Relaxed structures: Cmc21 Ca3Ti2O7(100) on R-3m CdCN2(01-12)

2 cells of Ca3Ti2O7(100) on 3 of CdCN2(01-12), with [010] along [01-1-1]; the film is strained by −2.4% and −2.5% in the plane and +2.4% along its normal. The learned potential PET-MAD placed the film on the substrate, for up to three pairs of terminations. DFT then relaxed up to 6 Å on each side of the interface, with the rest of the substrate held and the rest of the film rigid, and the same atoms of each slab alone.

The interface (21 C, 24 Ca, 21 Cd, 42 N, 56 O and 16 Ti atoms), relaxed in r2SCAN+rVV10:
180
Lattice="0 5.2726 0 -10.5986 0 0 0 0 51.2" pbc="T T F"
N -8.829 1.879 6.897
N -5.296 1.879 6.897
N -1.763 1.879 6.897
C -8.829 0.704 7.209
C -5.296 0.704 7.209
C -1.764 0.704 7.209
Cd -10.595 3.27 7.296
Cd -7.062 3.27 7.296
Cd -3.53 3.27 7.296
N -8.83 4.783 7.546
N -5.297 4.783 7.546
N -1.764 4.783 7.546
N -7.067 3.132 9.648
N -3.534 3.132 9.648
N -0.001 3.132 9.648
Cd -8.833 4.621 9.985
Cd -5.3 4.621 9.985
Cd -1.768 4.621 9.985
C -7.066 1.978 10.056
C -3.533 1.978 10.056
C 0 1.978 10.056
N -7.065 0.822 10.463
N -3.532 0.822 10.463
N 0.001 0.822 10.463
N -8.832 4.309 12.346
N -5.299 4.309 12.346
N -1.766 4.309 12.346
Cd -7.066 0.538 12.822
Cd -3.533 0.538 12.822
Cd 0 0.538 12.822
C -8.832 3.175 12.822
C -5.299 3.175 12.822
C -1.766 3.175 12.822
N -8.832 2.04 13.297
N -5.299 2.04 13.297
N -1.766 2.04 13.297
N -7.066 0.22 15.167
N -3.533 0.22 15.167
N 0 0.22 15.167
Cd -8.832 1.722 15.643
Cd -5.299 1.722 15.643
Cd -1.766 1.722 15.643
C -7.066 4.358 15.643
C -3.533 4.358 15.643
C 0 4.358 15.643
N -7.066 3.224 16.119
N -3.533 3.224 16.119
N 0 3.224 16.119
N -8.832 1.403 17.988
N -5.299 1.403 17.988
N -1.766 1.403 17.988
C -8.832 0.269 18.464
C -5.299 0.269 18.464
C -1.766 0.269 18.464
Cd -7.066 2.905 18.464
Cd -3.533 2.905 18.464
Cd 0 2.905 18.464
N -8.832 4.407 18.94
N -5.299 4.407 18.94
N -1.766 4.407 18.94
N -10.576 2.58 20.827
N -7.09 2.588 20.815
N -3.525 2.647 20.811
C -3.521 1.476 21.167
Cd -5.362 4.107 21.226
C -10.589 1.458 21.331
C -7.081 1.459 21.306
Cd -1.698 4.094 21.254
Cd -8.832 4.103 21.38
N -3.518 0.3 21.519
N -7.072 0.337 21.801
N -0.004 0.34 21.837
N -1.771 3.84 23.643
N -5.288 3.852 23.574
N -8.819 3.763 23.725
Cd -3.54 0.024 23.751
C -5.18 2.68 23.956
C -8.807 2.6 24.129
C -1.895 2.682 24.063
Cd -6.96 0.063 24.238
Cd -0.066 0.086 24.263
N -5.12 1.555 24.412
N -8.803 1.437 24.531
N -1.964 1.55 24.51
O -6.378 0.014 26.536
O -0.577 0.094 26.553
O -3.467 3.526 26.603
Ca -2.991 0.502 26.735
Ca -5.815 3.046 26.688
O -8.841 3.389 26.738
Ca -8.657 0.405 26.848
Ca -0.514 3.077 26.784
O -4.485 1.48 28.141
O -1.832 1.982 28.238
O -7.092 2.031 28.301
O -9.775 1.507 28.442
Ti -3.397 3.113 28.433
Ti -6.056 0.412 28.465
Ti -8.646 3.101 28.546
Ti -0.69 0.424 28.612
O -5.04 4.095 28.737
O -2.337 4.674 28.755
O -10.321 4.112 28.866
O -7.675 4.698 28.87
Ca -3.583 0.434 30.474
Ca -8.86 0.452 30.544
O -5.933 0.759 30.452
O -0.714 0.771 30.497
O -8.59 2.743 30.535
O -3.339 2.758 30.46
Ca -6.209 3.076 30.491
Ca -0.964 3.084 30.51
O -10.284 4.133 32.186
O -4.985 4.133 32.186
O -7.635 4.655 32.189
O -2.336 4.655 32.189
Ti -6.028 0.435 32.445
Ti -0.729 0.435 32.445
Ti -8.682 3.071 32.446
Ti -3.383 3.071 32.446
O -9.77 1.504 32.652
O -4.471 1.504 32.652
O -7.121 2.014 32.652
O -1.821 2.014 32.652
Ca -8.513 0.406 34.241
Ca -3.213 0.406 34.241
Ca -5.875 3.106 34.24
Ca -0.575 3.106 34.24
O -6.117 0.166 34.4
O -0.818 0.166 34.4
O -8.777 3.358 34.399
O -3.478 3.358 34.399
O -8.779 0.723 36.504
O -3.479 0.723 36.504
O -6.117 2.802 36.504
O -0.817 2.802 36.504
Ca -5.873 0.47 36.664
Ca -0.574 0.47 36.664
Ca -8.512 3.04 36.663
Ca -3.213 3.04 36.663
O -9.768 4.138 38.251
O -4.468 4.138 38.251
O -7.12 4.65 38.252
O -1.821 4.65 38.252
Ti -8.682 0.433 38.459
Ti -3.383 0.433 38.459
Ti -6.029 3.07 38.457
Ti -0.73 3.07 38.457
O -10.283 1.498 38.718
O -4.984 1.498 38.718
O -7.634 2.018 38.715
O -2.334 2.018 38.715
O -8.619 0.125 40.407
O -3.319 0.125 40.407
Ca -6.22 0.437 40.4
Ca -0.92 0.437 40.4
Ca -8.869 3.071 40.399
Ca -3.57 3.071 40.399
O -5.967 3.389 40.407
O -0.667 3.389 40.407
O -10.321 1.463 42.133
O -5.021 1.463 42.133
O -7.67 2.05 42.134
O -2.371 2.05 42.134
Ti -8.673 0.434 42.386
Ti -3.373 0.434 42.386
Ti -6.022 3.077 42.385
Ti -0.723 3.077 42.385
O -9.735 4.102 42.567
O -4.435 4.102 42.567
O -7.086 4.685 42.569
O -1.787 4.685 42.569
Ca -5.846 0.517 44.118
Ca -0.547 0.517 44.118
Ca -8.496 2.994 44.116
Ca -3.197 2.994 44.116
O -8.799 0.704 44.291
O -3.499 0.704 44.291
O -6.144 2.81 44.291
O -0.845 2.81 44.291

The strained slab of Cmc21 Ca3Ti2O7(100) alone (24 Ca, 56 O and 16 Ti atoms), relaxed in r2SCAN+rVV10:
96
Lattice="0 5.2726 0 -10.5986 0 0 0 0 30.72" pbc="T T F"
O -6.135 0.187 6.513
O -0.839 0.185 6.512
O -8.784 3.342 6.512
O -3.49 3.34 6.512
Ca -8.496 0.365 6.689
Ca -3.201 0.363 6.688
Ca -5.851 3.163 6.689
Ca -0.547 3.162 6.689
O -9.72 1.464 8.245
O -4.418 1.462 8.25
O -7.069 2.063 8.249
O -1.77 2.065 8.247
Ti -6.02 0.451 8.424
Ti -0.722 0.451 8.421
Ti -8.67 3.075 8.423
Ti -3.372 3.075 8.422
O -10.319 4.103 8.669
O -5.021 4.101 8.67
O -7.669 4.697 8.67
O -2.37 4.697 8.669
Ca -8.87 0.439 10.41
Ca -3.569 0.44 10.411
O -5.968 0.757 10.399
O -0.669 0.757 10.398
O -8.62 2.771 10.397
O -3.32 2.772 10.398
Ca -6.222 3.085 10.411
Ca -0.923 3.086 10.41
O -10.28 4.14 12.095
O -4.98 4.14 12.095
O -7.63 4.661 12.099
O -2.331 4.661 12.099
Ti -6.024 0.442 12.354
Ti -0.725 0.442 12.354
Ti -8.678 3.078 12.355
Ti -3.378 3.078 12.355
O -9.765 1.51 12.562
O -4.466 1.51 12.562
O -7.116 2.021 12.561
O -1.817 2.021 12.561
Ca -5.87 3.113 14.15
Ca -0.571 3.113 14.15
Ca -8.508 0.413 14.15
Ca -3.209 0.413 14.15
O -6.113 0.173 14.309
O -0.813 0.173 14.309
O -8.773 3.365 14.309
O -3.473 3.365 14.309
O -8.774 0.73 16.414
O -3.475 0.73 16.414
O -6.112 2.809 16.414
O -0.813 2.809 16.414
Ca -5.869 0.477 16.574
Ca -0.57 0.477 16.574
Ca -8.508 3.047 16.573
Ca -3.209 3.047 16.573
O -9.763 4.145 18.16
O -4.464 4.145 18.16
O -7.115 4.657 18.161
O -1.816 4.657 18.161
Ti -8.678 0.44 18.368
Ti -3.378 0.44 18.368
Ti -6.025 3.077 18.367
Ti -0.726 3.077 18.367
O -10.278 1.504 18.628
O -4.979 1.504 18.628
O -7.629 2.024 18.625
O -2.33 2.024 18.625
O -8.614 0.132 20.317
O -3.315 0.132 20.317
Ca -6.215 0.444 20.309
Ca -0.916 0.444 20.309
Ca -8.864 3.077 20.309
Ca -3.565 3.077 20.309
O -5.962 3.396 20.317
O -0.663 3.396 20.317
O -10.316 1.47 22.042
O -5.017 1.47 22.042
O -7.666 2.056 22.044
O -2.367 2.056 22.044
Ti -8.668 0.441 22.296
Ti -3.369 0.441 22.296
Ti -6.018 3.084 22.294
Ti -0.718 3.084 22.294
O -9.73 4.109 22.477
O -4.431 4.109 22.477
O -7.081 4.691 22.479
O -1.782 4.691 22.479
Ca -5.842 0.524 24.028
Ca -0.542 0.524 24.028
Ca -8.492 3.001 24.025
Ca -3.192 3.001 24.025
O -8.794 0.711 24.2
O -3.495 0.711 24.2
O -6.14 2.817 24.2
O -0.841 2.817 24.2
